Relaxed structures from a DFT study of Al(NEt2)3 adsorbed on α-cristobalite SiO2(101) with 4.9 single silanols per nm²

They can include metastable forms and reference structures, such as a clean host or a free molecule. Learned potentials proposed many of the starting structures, and made any amorphous part.

A slab (AlC12H46N3O64Si32), relaxed in r2SCAN+rVV10 with the first 40 atoms held:
158
Lattice="12.8567 0 0 -2.0524 12.6918 0 0 0 32" pbc="T T F"
H 7.08 2.814 5
H 3.353 5.987 5
H -0.375 9.16 5
H 8.755 12.333 5
H 1.73 0.184 5.474
H 10.859 3.357 5.474
H 7.132 6.53 5.474
H 3.405 9.703 5.474
O 5.86 1.102 6.332
O 2.133 4.275 6.332
O 11.262 7.448 6.332
O 7.535 10.621 6.332
Si 6.589 2.542 6.355
Si 2.862 5.715 6.355
Si -0.866 8.888 6.355
Si 8.264 12.061 6.355
Si 2.254 0.294 6.843
O 9.267 0.518 6.773
Si 11.383 3.467 6.843
O 5.539 3.691 6.773
Si 7.656 6.64 6.843
O 1.812 6.864 6.773
Si 3.929 9.813 6.843
O 10.941 10.037 6.773
O 0 2.816 6.898
O 9.129 5.989 6.898
O 5.402 9.162 6.898
O 1.675 12.335 6.898
Si 5.232 0.017 7.345
O 2.383 1.84 7.29
Si 1.505 3.19 7.345
O 11.512 5.013 7.29
Si 10.634 6.363 7.345
O 7.785 8.186 7.29
Si 6.907 9.536 7.345
O 4.058 11.358 7.29
O 7.806 2.577 7.414
O 4.078 5.75 7.414
O 0.351 8.923 7.414
O 9.48 12.096 7.414
Si 9.107 1.72 7.848
Si 5.381 4.893 7.839
Si 10.773 11.235 7.848
O 10.407 2.676 7.865
O 6.678 5.854 7.863
Si 1.653 8.065 7.858
O 2.954 9.021 7.861
O -0.777 12.187 7.867
O 5.237 0.673 8.82
O 1.543 3.788 8.848
O 10.678 7.008 8.82
O 6.889 10.193 8.829
O 8.934 1.136 9.349
O 5.218 4.267 9.31
O 10.498 10.642 9.322
O 1.5 7.485 9.36
O 9.249 5.304 10.203
O 1.787 11.633 10.173
Si 4.552 0.386 10.256
O 0.095 2.117 10.273
Si 0.901 3.524 10.305
Si 10.022 6.726 10.259
O 5.507 8.5 10.257
Si 6.287 9.913 10.297
O -0.108 4.744 10.638
O 8.983 7.909 10.612
O 3.533 1.563 10.661
Si 5.708 4.484 10.832
Si 11.083 10.794 10.823
O 5.264 11.085 10.761
Si 9.449 1.343 10.87
Si 1.972 7.7 10.9
O -0.307 10.144 10.877
O 10.895 0.69 11.127
O 7.186 3.877 11.093
O 5.83 6.053 11.175
O 3.447 7.096 11.173
O -1.638 12.35 11.227
O 9.579 2.903 11.253
Si 8.727 4.271 11.342
O 2.064 9.262 11.285
Si 1.182 10.626 11.313
O 5.751 0.44 11.359
Si 12.454 1.037 11.38
O 11.181 6.736 11.386
Si 5.011 7.427 11.377
O 7.485 9.934 11.384
O 2.03 3.509 11.464
Si 8.786 9.046 11.748
Si 5.026 12.335 11.742
O 8.373 0.592 11.83
Si 3.394 2.698 11.824
O 4.653 3.713 11.761
Si -0.343 5.892 11.755
O 0.922 6.893 11.837
O 10.08 10.008 11.83
O 1.173 11.402 12.691
O 8.944 4.963 12.805
O -0.188 1.655 12.873
O 5.317 8.026 12.853
H 9.85 4.921 13.145
H 6.244 8.046 13.127
H 0.695 1.543 13.248
H 6.417 2.161 13.2
O -0.705 5.208 13.191
O 8.421 8.335 13.171
O 3.233 2.095 13.305
H 8.804 7.467 13.336
O 4.682 11.806 13.295
H -0.238 4.399 13.422
H 3.083 9.336 13.476
H 1.689 11.353 13.59
H 5.283 11.149 13.696
H 6.609 4.477 13.795
H 4.022 1.799 13.854
H 7.243 10.994 14.102
H 4.956 4.013 14.207
C 6.407 2.389 14.269
C 6.005 3.851 14.451
C 3.117 9.116 14.542
H 7.446 2.28 14.617
H 2.959 8.043 14.662
N 5.498 1.426 14.928
H 4.125 9.336 14.897
H 1.067 9.577 14.958
H 0.084 11.651 15.032
Al 3.76 12.286 14.971
C 7.511 11.254 15.132
N 2.16 11.351 15.07
H 8.493 11.732 15.088
H 8.452 0.397 15.162
H 3.08 0.396 15.349
C 2.064 9.899 15.295
H 6.175 4.2 15.469
C 0.955 12.026 15.589
H 7.616 10.319 15.684
C 6.478 12.182 15.774
N 5.149 11.591 15.925
C 5.17 1.859 16.307
H 4.546 2.76 16.274
H 2.115 9.659 16.364
H 6.869 12.524 16.743
H 4.542 1.09 16.764
H 6.996 2.919 16.881
H 4.161 10.051 16.921
H 5.9 9.993 17.069
C 5.043 10.682 17.057
C 0.7 11.837 17.081
C 6.367 2.099 17.226
H 6.987 1.205 17.292
H 0.422 10.81 17.318
H -0.118 12.483 17.405
H 1.584 12.086 17.675
H 6.021 2.347 18.232
C 4.936 11.358 18.423
H 4.032 11.969 18.48
H 5.791 12.005 18.627
H 4.891 10.61 19.218

A slab (AlC12H46N3O64Si32), relaxed in r2SCAN+rVV10 with the first 40 atoms held:
158
Lattice="12.8567 0 0 -2.0524 12.6918 0 0 0 32" pbc="T T F"
H 7.08 2.814 5
H 3.353 5.987 5
H -0.375 9.16 5
H 8.755 12.333 5
H 1.73 0.184 5.474
H 10.859 3.357 5.474
H 7.132 6.53 5.474
H 3.405 9.703 5.474
O 5.86 1.102 6.332
O 2.133 4.275 6.332
O 11.262 7.448 6.332
O 7.535 10.621 6.332
Si 6.589 2.542 6.355
Si 2.862 5.715 6.355
Si -0.866 8.888 6.355
Si 8.264 12.061 6.355
Si 2.254 0.294 6.843
O 9.267 0.518 6.773
Si 11.383 3.467 6.843
O 5.539 3.691 6.773
Si 7.656 6.64 6.843
O 1.812 6.864 6.773
Si 3.929 9.813 6.843
O 10.941 10.037 6.773
O 0 2.816 6.898
O 9.129 5.989 6.898
O 5.402 9.162 6.898
O 1.675 12.335 6.898
Si 5.232 0.017 7.345
O 2.383 1.84 7.29
Si 1.505 3.19 7.345
O 11.512 5.013 7.29
Si 10.634 6.363 7.345
O 7.785 8.186 7.29
Si 6.907 9.536 7.345
O 4.058 11.358 7.29
O 7.806 2.577 7.414
O 4.078 5.75 7.414
O 0.351 8.923 7.414
O 9.48 12.096 7.414
Si 9.106 1.719 7.852
O 10.406 2.676 7.866
Si 5.375 4.893 7.859
O 6.682 5.843 7.864
Si 1.65 8.072 7.865
O 2.963 9.012 7.861
Si 10.777 11.235 7.853
O -0.779 12.193 7.863
O 5.311 0.639 8.824
O 1.51 3.819 8.83
O 10.674 6.984 8.827
O 6.918 10.177 8.826
O 10.538 10.652 9.338
O 8.921 1.15 9.358
O 5.166 4.355 9.372
O 1.448 7.585 9.395
O 1.724 11.639 10.133
Si 4.557 0.35 10.22
O -0.01 2.193 10.248
O 9.162 5.336 10.226
Si 9.965 6.746 10.246
O 5.499 8.441 10.209
Si 0.831 3.581 10.27
Si 6.252 9.875 10.254
O 3.566 1.6 10.47
O 8.951 7.971 10.522
O -0.139 4.828 10.61
O 5.19 11.042 10.626
Si 9.359 1.363 10.902
Si 5.577 4.517 10.931
Si 1.865 7.831 10.949
Si 11.035 10.859 10.869
O -0.355 10.258 11.074
O 10.82 0.775 11.213
O 7.074 3.968 11.179
O 3.338 7.209 11.201
O -1.731 12.434 11.225
O 9.42 2.925 11.3
O 5.71 0.355 11.383
Si 12.383 1.129 11.391
O 1.988 3.531 11.397
Si 8.626 4.326 11.382
O 5.634 6.069 11.394
O 11.092 6.76 11.404
Si 4.898 7.503 11.399
O 1.978 9.367 11.416
O 7.402 9.929 11.389
Si 1.15 10.792 11.438
Si 3.297 2.619 11.698
Si 8.73 9.056 11.706
Si 4.994 12.228 11.695
O 8.301 0.527 11.814
O 4.55 3.648 11.835
Si -0.41 5.943 11.755
O 9.982 10.067 11.828
O 0.817 6.986 11.86
O 1.309 11.688 12.724
O 8.88 5.045 12.83
O 5.171 8.315 12.803
H 3.101 0.736 12.903
O -0.184 1.785 12.856
O 2.976 1.724 13.013
H 0.74 1.723 13.143
H 6.076 8.258 13.144
O 8.373 8.253 13.076
H 4.825 10.44 13.081
H 9.793 5.007 13.15
O -0.75 5.202 13.169
H 8.681 7.342 13.161
O 4.809 11.417 13.174
H -0.381 4.323 13.31
H 7.035 2.466 13.416
H 5.516 1.651 13.645
H 2.704 9.254 13.799
H 2.31 11.685 14.036
C 6.346 2.104 14.193
H 7.078 11.101 14.242
H 9.642 1.306 14.308
H 5.246 3.958 14.308
H 8.993 2.949 14.39
C 2.793 9.212 14.885
H 4.124 1.02 15.032
N 6.972 1.078 15.016
C 9.276 2.08 14.987
C 5.823 3.31 14.969
Al 4.582 12.012 14.998
H 8.947 9.894 15.09
N 2.63 11.692 15.052
H 2.339 8.276 15.213
H 3.852 9.186 15.154
H 1.022 10.375 15.254
C 7.136 11.027 15.333
H 6.637 3.906 15.385
H 0.772 12.595 15.389
H 7.552 8.899 15.498
C 2.082 10.384 15.526
C 3.871 0.134 15.607
H 10.1 2.379 15.64
C 8.042 9.854 15.695
H 7.644 11.947 15.672
C 8.097 1.566 15.811
H 5.179 2.996 15.795
N 5.768 10.945 15.878
H 8.438 0.75 16.454
H 7.768 2.361 16.494
H 2.153 10.345 16.611
H 8.342 9.882 16.742
C 4.062 0.417 17.082
H 5.091 0.713 17.295
C 5.824 10.715 17.314
H 3.418 1.254 17.358
H 6.386 9.798 17.518
H 3.946 9.691 17.59
H 1.738 12.265 17.716
H 3.843 11.447 17.814
H 6.386 11.525 17.819
C 4.469 10.569 17.973
H 4.586 10.446 19.051

A slab (AlC12H46N3O64Si32), relaxed in r2SCAN+rVV10 with the first 40 atoms held:
158
Lattice="12.8567 0 0 -2.0524 12.6918 0 0 0 32" pbc="T T F"
H 7.08 2.814 5
H 3.353 5.987 5
H -0.375 9.16 5
H 8.755 12.333 5
H 1.73 0.184 5.474
H 10.859 3.357 5.474
H 7.132 6.53 5.474
H 3.405 9.703 5.474
O 5.86 1.102 6.332
O 2.133 4.275 6.332
O 11.262 7.448 6.332
O 7.535 10.621 6.332
Si 6.589 2.542 6.355
Si 2.862 5.715 6.355
Si -0.866 8.888 6.355
Si 8.264 12.061 6.355
Si 2.254 0.294 6.843
O 9.267 0.518 6.773
Si 11.383 3.467 6.843
O 5.539 3.691 6.773
Si 7.656 6.64 6.843
O 1.812 6.864 6.773
Si 3.929 9.813 6.843
O 10.941 10.037 6.773
O 0 2.816 6.898
O 9.129 5.989 6.898
O 5.402 9.162 6.898
O 1.675 12.335 6.898
Si 5.232 0.017 7.345
O 2.383 1.84 7.29
Si 1.505 3.19 7.345
O 11.512 5.013 7.29
Si 10.634 6.363 7.345
O 7.785 8.186 7.29
Si 6.907 9.536 7.345
O 4.058 11.358 7.29
O 7.806 2.577 7.414
O 4.078 5.75 7.414
O 0.351 8.923 7.414
O 9.48 12.096 7.414
Si 5.373 4.896 7.844
Si 1.65 8.066 7.849
Si 9.104 1.721 7.861
O 10.411 2.671 7.864
O 6.683 5.84 7.867
O 2.954 9.019 7.864
Si 10.778 11.236 7.856
O -0.774 12.191 7.864
O 5.279 0.665 8.819
O 1.516 3.814 8.835
O 10.715 6.965 8.833
O 6.932 10.15 8.838
O 5.114 4.342 9.339
O 1.451 7.5 9.347
O 8.899 1.201 9.38
O 10.574 10.667 9.353
Si 4.608 0.364 10.247
O 1.784 11.636 10.171
O 0.096 2.139 10.28
Si 0.875 3.56 10.291
O 9.236 5.317 10.265
Si 10.048 6.724 10.275
O 5.549 8.439 10.282
Si 6.316 9.866 10.3
O 9.042 7.951 10.541
O 3.562 1.542 10.597
O -0.129 4.765 10.662
O 5.28 11.058 10.655
Si 9.364 1.373 10.926
Si 5.642 4.482 10.854
Si 1.964 7.698 10.869
Si 11.06 10.845 10.889
O 7.119 3.858 10.971
O 10.84 0.761 11.13
O 3.429 7.062 11.068
O -0.305 10.255 11.075
O 2.084 9.262 11.271
Si 1.235 10.633 11.326
O -1.704 12.407 11.296
O 5.76 0.37 11.38
Si 12.388 1.104 11.4
O 9.45 2.92 11.403
O 2.06 3.557 11.397
Si 8.62 4.309 11.377
O 5.748 6.012 11.376
O 11.183 6.711 11.425
Si 4.963 7.446 11.427
O 7.486 9.88 11.413
Si 3.359 2.665 11.741
O 4.645 3.649 11.824
Si -0.318 5.907 11.805
O 0.928 6.935 11.842
Si 8.803 8.991 11.765
O 10.057 10.025 11.85
Si 5.028 12.207 11.766
O 8.331 0.536 11.853
O 8.668 5.013 12.842
O 1.424 11.382 12.768
O 12.549 1.77 12.877
H 8.716 5.982 12.899
O 5.152 8.103 12.867
O 8.602 8.095 13.083
H 3.272 1.005 13.227
H 0.592 1.886 13.204
O 3.074 1.949 13.177
H 2.292 11.271 13.18
O 4.684 11.513 13.201
O -0.393 5.256 13.286
H 4.921 10.583 13.299
H 11.923 4.468 13.393
H 5.669 5.696 13.546
H 2.908 8.839 13.683
H 7.858 10.882 13.724
H 7.936 8.357 13.833
H 6.437 3.358 13.869
H 3.855 4.429 14.041
H 3.359 6.115 13.974
N 5.371 5.834 14.516
C 3.933 5.387 14.554
Al 5.403 7.86 14.585
H 0.634 8.698 14.661
C 2.77 9.003 14.755
C 8.045 10.813 14.797
C 6.205 3.488 14.928
H 2.611 10.086 14.877
H 9.053 10.418 14.942
H 1.536 7.221 14.992
H 5.23 3.04 15.12
H 7.282 5.319 15.168
C 1.494 8.292 15.2
N 7.049 8.516 15.162
H 5.997 10.342 15.225
H 8.024 11.83 15.194
C 6.269 4.953 15.322
N 3.996 8.605 15.431
H 6.95 2.934 15.5
H 8.355 6.913 15.508
C 6.987 9.961 15.489
H 2.317 5.078 15.905
C 3.388 5.278 15.96
C 8.049 7.839 16.001
H 8.957 8.452 16.029
H 1.309 8.425 16.268
H 6.019 5.092 16.373
H 3.847 4.458 16.514
H 3.526 6.208 16.512
H 7.063 10.094 16.576
H 4.323 11.042 16.66
C 4.019 8.897 16.856
H 2.657 10.595 17.035
H 5.018 8.652 17.232
C 3.702 10.345 17.227
H 6.718 6.903 17.443
C 7.605 7.541 17.427
H 3.325 8.247 17.416
H 8.399 7.029 17.977
H 7.365 8.455 17.973
H 3.885 10.507 18.291

A slab (AlC12H46N3O64Si32), relaxed in r2SCAN+rVV10 with the first 40 atoms held:
158
Lattice="12.8567 0 0 -2.0524 12.6918 0 0 0 32" pbc="T T F"
H 7.08 2.814 5
H 3.353 5.987 5
H -0.375 9.16 5
H 8.755 12.333 5
H 1.73 0.184 5.474
H 10.859 3.357 5.474
H 7.132 6.53 5.474
H 3.405 9.703 5.474
O 5.86 1.102 6.332
O 2.133 4.275 6.332
O 11.262 7.448 6.332
O 7.535 10.621 6.332
Si 6.589 2.542 6.355
Si 2.862 5.715 6.355
Si -0.866 8.888 6.355
Si 8.264 12.061 6.355
Si 2.254 0.294 6.843
O 9.267 0.518 6.773
Si 11.383 3.467 6.843
O 5.539 3.691 6.773
Si 7.656 6.64 6.843
O 1.812 6.864 6.773
Si 3.929 9.813 6.843
O 10.941 10.037 6.773
O 0 2.816 6.898
O 9.129 5.989 6.898
O 5.402 9.162 6.898
O 1.675 12.335 6.898
Si 5.232 0.017 7.345
O 2.383 1.84 7.29
Si 1.505 3.19 7.345
O 11.512 5.013 7.29
Si 10.634 6.363 7.345
O 7.785 8.186 7.29
Si 6.907 9.536 7.345
O 4.058 11.358 7.29
O 7.806 2.577 7.414
O 4.078 5.75 7.414
O 0.351 8.923 7.414
O 9.48 12.096 7.414
Si 9.105 1.718 7.857
O 10.408 2.674 7.864
Si 5.377 4.894 7.861
O 6.683 5.844 7.865
Si 1.645 8.068 7.851
O 2.957 9.011 7.866
Si 10.78 11.238 7.851
O -0.776 12.195 7.863
O 5.264 0.643 8.827
O 1.533 3.818 8.83
O 10.64 6.99 8.833
O 6.984 10.166 8.821
O 10.586 10.662 9.346
O 8.916 1.153 9.361
O 5.176 4.376 9.383
O 1.383 7.531 9.352
O 0.061 2.147 10.234
O 5.507 8.467 10.175
Si 6.287 9.893 10.241
O 1.745 11.652 10.229
Si 4.603 0.365 10.269
Si 0.863 3.555 10.269
O 9.238 5.284 10.262
Si 9.994 6.719 10.282
O 5.248 11.089 10.526
O 3.593 1.585 10.595
O -0.145 4.767 10.613
O 8.957 7.901 10.653
Si 9.362 1.316 10.911
Si 5.625 4.552 10.932
Si 1.9 7.706 10.874
Si 11.071 10.859 10.878
O 3.375 7.064 10.981
O -0.318 10.238 11.108
O 10.851 0.74 11.155
O 7.105 3.962 11.161
O 9.437 2.873 11.346
Si 4.892 7.492 11.32
O 2.043 9.251 11.333
O -1.675 12.424 11.269
O 5.767 0.36 11.387
Si 12.401 1.109 11.376
O 2.016 3.546 11.404
Si 8.66 4.285 11.41
O 5.707 6.104 11.401
O 11.167 6.753 11.396
O 7.419 9.888 11.398
Si 1.221 10.652 11.405
Si 5.015 12.145 11.743
O 8.337 0.47 11.829
Si 3.343 2.685 11.753
Si -0.373 5.889 11.758
Si 8.762 9.057 11.774
O 10.008 10.086 11.82
O 4.59 3.713 11.856
O 0.894 6.891 11.85
O 5.017 8.288 12.743
H 4.778 9.231 12.684
O -0.22 1.799 12.84
O 1.423 11.431 12.803
O 8.869 5.005 12.861
O 4.774 11.278 13.059
H 3.286 0.991 13.201
H 0.693 1.767 13.159
O 3.015 1.919 13.154
H 9.777 5.024 13.19
O -0.705 5.162 13.179
H -0.405 4.252 13.282
H 8.469 7.444 13.276
O 8.576 8.402 13.251
H 7.768 11.312 13.508
H 1.969 11.086 13.587
H 5.579 0.891 13.987
H 7.795 2.059 13.968
H 6.427 3.181 14.027
H 3.095 8.67 13.999
H 1.405 9.077 14.122
H 6.174 9.599 14.252
C 7.711 11.726 14.515
H 7.01 12.561 14.498
C 6.961 2.408 14.583
C 2.35 9.079 14.684
Al 4.422 11.224 14.774
H 8.7 12.107 14.775
C 6.02 1.255 14.923
N 2.74 10.461 15.02
H 0.209 11.739 14.966
N 6.003 10.009 15.174
H 5.171 1.649 15.504
H 7.375 2.872 15.482
H 2.006 7.111 15.471
C 7.299 10.678 15.526
N 6.651 0.123 15.594
H 4.951 8.26 15.59
H 8.057 9.891 15.588
H -0.009 10.119 15.62
C 0.424 11.101 15.823
C 2.174 8.119 15.857
H 6.634 8.227 16.106
C 5.734 8.849 16.068
C 1.921 11.028 16.108
H 2.296 12.034 16.305
H 3.048 8.092 16.509
H 1.313 8.379 16.474
H 7.188 11.124 16.514
H 8.152 1.07 16.75
H -0.09 11.513 16.694
C 7.261 0.43 16.872
H 2.07 10.46 17.04
H 5.573 12.188 17.311
H 4.436 9.926 17.424
C 5.313 9.275 17.46
H 5.995 2.071 17.556
C 6.336 1.091 17.893
H 5.048 8.396 18.049
H 6.112 9.796 17.988
H 5.454 0.474 18.08
H 6.861 1.235 18.84

The free adsorbate (AlC12H30N3), relaxed in r2SCAN+rVV10:
46
AlC12H30N3
Al -0.073 -0.017 -0.089
C 0.787 -1.943 3.045
C 0.912 -2.107 1.533
N 1.196 -0.86 0.836
C 2.59 -0.443 0.898
C 3.495 -1.198 -0.074
H 1.698 -1.529 3.48
H 0.595 -2.905 3.528
H -0.036 -1.267 3.285
H -0.026 -2.52 1.147
H 1.685 -2.857 1.311
H 2.977 -0.556 1.92
H 2.651 0.625 0.671
H 3.466 -2.274 0.103
H 3.178 -1.019 -1.103
H 4.533 -0.872 0.027
C 1.858 3.398 -0.004
C 0.714 2.619 0.638
N -0.012 1.753 -0.28
C -0.672 2.437 -1.385
C -1.682 3.498 -0.958
H 1.493 4.115 -0.742
H 2.551 2.722 -0.51
H 2.412 3.958 0.752
H 0.03 3.329 1.124
H 1.11 1.995 1.445
H 0.066 2.904 -2.054
H -1.183 1.68 -1.988
H -1.2 4.343 -0.463
H -2.417 3.081 -0.266
H -2.212 3.888 -1.829
C -3.722 -1.059 0.282
C -2.8 -0.346 -0.702
N -1.46 -0.908 -0.777
C -1.434 -2.249 -1.341
C -0.084 -2.611 -1.938
H -3.876 -2.102 0
H -4.701 -0.576 0.316
H -3.294 -1.042 1.287
H -2.721 0.707 -0.412
H -3.265 -0.36 -1.702
H -2.197 -2.306 -2.131
H -1.713 -3.014 -0.6
H 0.186 -1.905 -2.728
H -0.11 -3.613 -2.37
H 0.705 -2.592 -1.184
